Relaxed surfaces of Sn2KClI4 (Cmcm)

Miller indices refer to the conventional cell with roughly a = 6.3 Å, b = 14.4 Å, c = 15.8 Å. A slab's termination, or an adsorbate's site, needn't be the most stable one. Unless it was free, the lattice is the bulk crystal's, which may come from another functional.

A (130) slab (6 Cl, 24 I, 6 K and 12 Sn atoms), relaxed in r2SCAN:
48
Lattice="11.9229 0 0 0 15.7587 0 0 0 27.518" pbc="T T F"
Sn 7.573 9.152 8.473
Sn 7.573 14.486 8.473
Cl 6.794 11.819 8.587
I 8.616 1.766 8.909
I 8.616 6.113 8.909
I 0.788 0.689 9.744
I 0.788 7.191 9.744
I 5.19 8.537 9.936
I 5.19 15.101 9.936
K 1.667 3.94 10.702
I 9.311 9.779 10.746
I 9.311 13.859 10.746
Sn 10.2 1.11 11.26
Sn 10.2 6.77 11.26
K 5.298 11.819 11.355
Cl 10.688 3.94 11.835
Cl 2.074 11.819 11.894
Sn 2.451 8.885 12.171
Sn 2.451 14.753 12.171
I 3.302 1.868 13.085
I 3.302 6.012 13.085
K 11.07 11.819 13.171
I 7.566 0.752 13.601
I 7.566 7.128 13.601
I 0.125 8.631 13.917
I 0.125 15.007 13.917
K 8.543 3.94 14.347
I 4.388 9.747 14.433
I 4.388 13.891 14.433
Sn 5.24 1.006 15.347
Sn 5.24 6.873 15.347
Cl 5.617 3.94 15.624
Cl 8.925 11.819 15.683
K 2.393 3.94 16.163
Sn 9.414 8.989 16.258
Sn 9.414 14.649 16.258
I 10.303 1.9 16.772
I 10.303 5.979 16.772
K 6.024 11.819 16.816
I 2.501 0.658 17.582
I 2.501 7.221 17.582
I 6.902 8.568 17.774
I 6.902 15.07 17.774
I 10.998 9.645 18.609
I 10.998 13.993 18.609
Cl 0.897 3.94 18.931
Sn 0.118 1.273 19.045
Sn 0.118 6.607 19.045

A (130) slab (6 Cl, 24 I, 6 K and 12 Sn atoms), relaxed in r2SCAN with the first 20 atoms held:
48
Lattice="11.9229 0 0 0 15.7587 0 0 0 27.4364" pbc="T T F"
I 0.76 0.754 11.62
I 0.76 7.125 11.62
I 5.008 8.634 11.977
I 5.008 15.004 11.977
I 9.372 9.732 12.484
I 9.372 13.906 12.484
K 1.56 3.94 12.661
Sn 10.076 1.043 13.401
Sn 10.076 6.837 13.401
Cl 2.203 11.819 13.499
Cl 10.488 3.94 13.938
Sn 2.615 8.922 14.035
Sn 2.615 14.716 14.035
K 11.131 11.819 14.775
I 3.319 1.853 14.952
I 3.319 6.026 14.952
I 7.682 0.754 15.459
I 7.682 7.125 15.459
I 0.008 8.634 15.817
I 0.008 15.004 15.817
I 5.877 0.702 7.885
I 5.877 7.177 7.885
I 2.391 9.52 8.375
I 2.391 14.118 8.375
K 6.298 3.94 9.159
Sn 3.426 0.733 9.598
Sn 3.426 7.146 9.598
Cl 3.514 3.94 10.208
Cl 6.749 11.819 10.196
Sn 7.471 9.071 10.262
Sn 7.471 14.567 10.262
K 3.631 11.819 10.668
I 8.371 1.757 11.053
I 8.371 6.122 11.053
I 4.32 9.636 16.384
I 4.32 14.002 16.384
K 9.06 3.94 16.768
Sn 5.219 1.192 17.174
Cl 5.942 3.94 17.24
Sn 5.219 6.687 17.174
Cl 9.177 11.819 17.228
Sn 9.265 8.613 17.839
Sn 9.265 15.025 17.839
K 6.393 11.819 18.278
I 10.3 1.64 19.062
I 10.3 6.239 19.062
I 6.813 8.582 19.551
I 6.813 15.056 19.551

A (001) slab (2 Cl, 8 I, 2 K and 4 Sn atoms), relaxed in r2SCAN with the first 6 atoms held:
16
Lattice="6.3043 0 0 3.1521 7.2617 0 0 0 29.232" pbc="T T F"
I 6.304 0.865 11.486
K 6.304 3.753 13.573
Cl 3.152 4.564 13.573
I 6.304 0.865 15.659
Sn 3.152 5.241 16.47
I 6.304 5.066 16.758
I 3.152 6.442 7.727
Sn 6.304 1.979 8.815
I 3.152 2.3 8.81
I 6.304 5.101 10.407
Sn 3.152 5.121 10.465
I 3.152 2.154 18.352
Sn 6.304 2.111 18.627
I 3.152 6.446 19.47
Cl 6.304 2.994 21.236
K 3.152 3.555 21.39

A (110) slab (4 Cl, 16 I, 4 K and 8 Sn atoms), relaxed in r2SCAN with the first 12 atoms held:
32
Lattice="7.9163 0 0 0 15.7587 0 0 0 25.3777" pbc="T T F"
Sn 7.26 1.043 10.602
Sn 7.26 6.837 10.602
Cl 7.88 3.94 10.871
K 0.932 11.819 11.292
I 2.137 8.634 11.815
I 2.137 15.004 11.815
I 6.165 0.754 13.563
I 6.165 7.125 13.563
K 7.37 3.94 14.086
Cl 0.421 11.819 14.506
Sn 1.042 8.922 14.776
Sn 1.042 14.716 14.776
I 0.739 0.749 7.959
I 0.739 7.13 7.959
K 1.96 3.94 8.568
Cl 2.956 11.819 9.107
Sn 3.452 8.997 9.164
Sn 3.452 14.641 9.164
I 4.657 1.8 9.328
I 4.657 6.079 9.328
I 6.134 9.74 10.308
I 6.134 13.898 10.308
I 2.168 1.86 15.07
I 2.168 6.019 15.07
I 3.644 9.679 16.05
I 3.644 13.959 16.05
Sn 4.85 1.118 16.214
Sn 4.85 6.761 16.214
Cl 5.346 3.94 16.271
K 6.342 11.819 16.81
I 7.563 8.628 17.418
I 7.563 15.01 17.418

A (023) slab (6 Cl, 24 I, 6 K and 12 Sn atoms), relaxed in r2SCAN with the first 18 atoms held:
48
Lattice="6.3043 0 0 3.1521 26.8872 0 0 0 28.0885" pbc="T T F"
I 6.304 6.764 11.796
I 3.152 13.418 12.036
Cl 3.152 17.527 12.433
K 6.304 18.185 12.909
I 6.304 21.748 12.911
I 6.304 10.812 13.369
Sn 3.152 10.784 13.705
I 3.152 24.871 13.814
Sn 6.304 24.561 13.945
Sn 6.304 1.505 14.143
I 3.152 1.195 14.274
Sn 3.152 15.281 14.384
I 6.304 15.254 14.72
I 6.304 4.318 15.178
K 6.304 7.881 15.18
Cl 3.152 8.538 15.655
I 3.152 12.647 16.052
I 6.304 19.302 16.292
I 6.304 7.747 7.674
I 3.152 16.084 8.385
Cl 6.304 11.767 8.529
K 3.152 12.593 8.549
I 3.152 5.004 9.201
Sn 6.304 5.288 9.333
I 6.304 18.839 9.618
I 3.152 22.209 9.83
Sn 3.152 18.511 9.89
Sn 6.304 9.651 10.048
Sn 6.304 22.436 10.021
I 3.152 9.585 10.318
I 6.304 25.316 10.619
K 3.152 2 10.927
Cl 6.304 2.373 11.645
Cl 6.304 23.693 16.444
K 3.152 24.066 17.161
I 6.304 0.75 17.47
I 3.152 16.481 17.77
Sn 6.304 16.415 18.04
Sn 6.304 3.63 18.068
Sn 3.152 7.555 18.199
I 3.152 3.857 18.258
I 6.304 7.227 18.47
Sn 6.304 20.778 18.755
I 3.152 21.062 18.887
K 3.152 13.473 19.54
Cl 6.304 14.298 19.559
I 3.152 9.982 19.704
I 6.304 18.319 20.414
